Relaxed surfaces of ThLi2Te3 (Fddd)

Miller indices refer to the conventional cell with roughly a = 8.7 Å, b = 12.3 Å, c = 26.1 Å. A slab's termination, or an adsorbate's site, needn't be the most stable one. Unless it was free, the lattice is the bulk crystal's, which may come from another functional.

A (010) slab (16 Li, 24 Te and 8 Th atoms), relaxed in r2SCAN with the first 24 atoms held:
48
Lattice="8.6965 0 0 -4.3482 13.316 0 0 0 24.9791" pbc="T T F"
Te 5.476 3.186 6.434
Te 1.046 3.472 6.434
Te 5.267 7.717 6.484
Te -3.093 12.257 6.484
Te 0.94 7.742 6.575
Te 1.234 12.232 6.575
Th 7.824 1.066 6.681
Th -1.302 5.592 6.681
Li 3.395 0.888 6.779
Li 3.127 5.77 6.779
Li -1.442 9.739 6.835
Li 3.616 10.235 6.835
Te 3.231 1.1 9.671
Te 7.64 1.1 9.698
Li 5.435 3.186 9.684
Li 1.087 3.472 9.684
Te -1.117 5.558 9.698
Te 3.292 5.558 9.671
Li 5.435 7.675 9.684
Th 1.087 7.783 9.684
Te -1.132 9.987 9.684
Te 3.306 9.987 9.684
Th 1.087 12.191 9.684
Li -3.261 12.299 9.684
Te 5.486 3.294 12.745
Te 1.036 3.364 12.745
Th 3.225 1.131 12.81
Th 3.298 5.527 12.81
Te 1.115 7.771 12.829
Te 5.553 7.76 12.757
Te -3.379 12.214 12.757
Te 1.059 12.203 12.829
Li 3.278 9.804 12.904
Li -1.104 10.17 12.904
Li 7.485 1.018 13.19
Li -0.962 5.64 13.19
Li 0.742 3.066 15.622
Li 5.781 3.592 15.622
Li 1.28 7.504 15.696
Li 0.894 12.47 15.696
Th 5.669 7.737 15.775
Th -3.495 12.237 15.775
Te 3.064 1.101 15.919
Te 3.459 5.557 15.919
Te 7.417 1.06 16.083
Te -0.895 5.598 16.083
Te 3.308 9.82 16.069
Te -1.133 10.154 16.069

A (010) slab with CO added as an adsorbate (1 C, 16 Li, 1 O, 24 Te and 8 Th atoms), relaxed in r2SCAN with the first 24 atoms held:
50
Lattice="8.6965 0 0 -4.3482 13.316 0 0 0 24.9791" pbc="T T F"
Te 5.476 3.186 6.434
Te 1.046 3.472 6.434
Te 5.267 7.717 6.484
Te -3.093 12.257 6.484
Te 0.94 7.742 6.575
Te 1.234 12.232 6.575
Th 7.824 1.066 6.681
Th -1.302 5.592 6.681
Li 3.395 0.888 6.779
Li 3.127 5.77 6.779
Li -1.442 9.739 6.835
Li 3.616 10.235 6.835
Te 3.231 1.1 9.671
Te 7.64 1.1 9.698
Li 5.435 3.186 9.684
Li 1.087 3.472 9.684
Te -1.117 5.558 9.698
Te 3.292 5.558 9.671
Li 5.435 7.675 9.684
Th 1.087 7.783 9.684
Te -1.132 9.987 9.684
Te 3.306 9.987 9.684
Th 1.087 12.191 9.684
Li -3.261 12.299 9.684
Te 5.499 3.298 12.743
Te 5.553 7.771 12.709
Th 3.229 1.143 12.81
Te 1.052 3.382 12.758
Th 3.327 5.552 12.809
Te 1.116 7.773 12.834
Te -3.371 12.22 12.763
Te 1.06 12.208 12.829
Li 3.291 9.797 12.882
Li -1.099 10.162 12.855
Li -0.969 5.645 13.145
Li 7.492 1.019 13.187
Li 0.775 3.035 15.625
Li 5.79 3.576 15.607
Li 1.319 7.529 15.705
Li 0.901 12.468 15.698
Th 5.705 7.757 15.778
Th -3.484 12.241 15.78
Te 3.075 1.109 15.92
Te 3.477 5.553 15.923
Te 7.425 1.061 16.085
Te -0.869 5.598 16.089
Te 3.323 9.823 16.085
Te -1.108 10.177 16.1
C 5.566 6.839 18.337
O 5.522 6.405 19.378
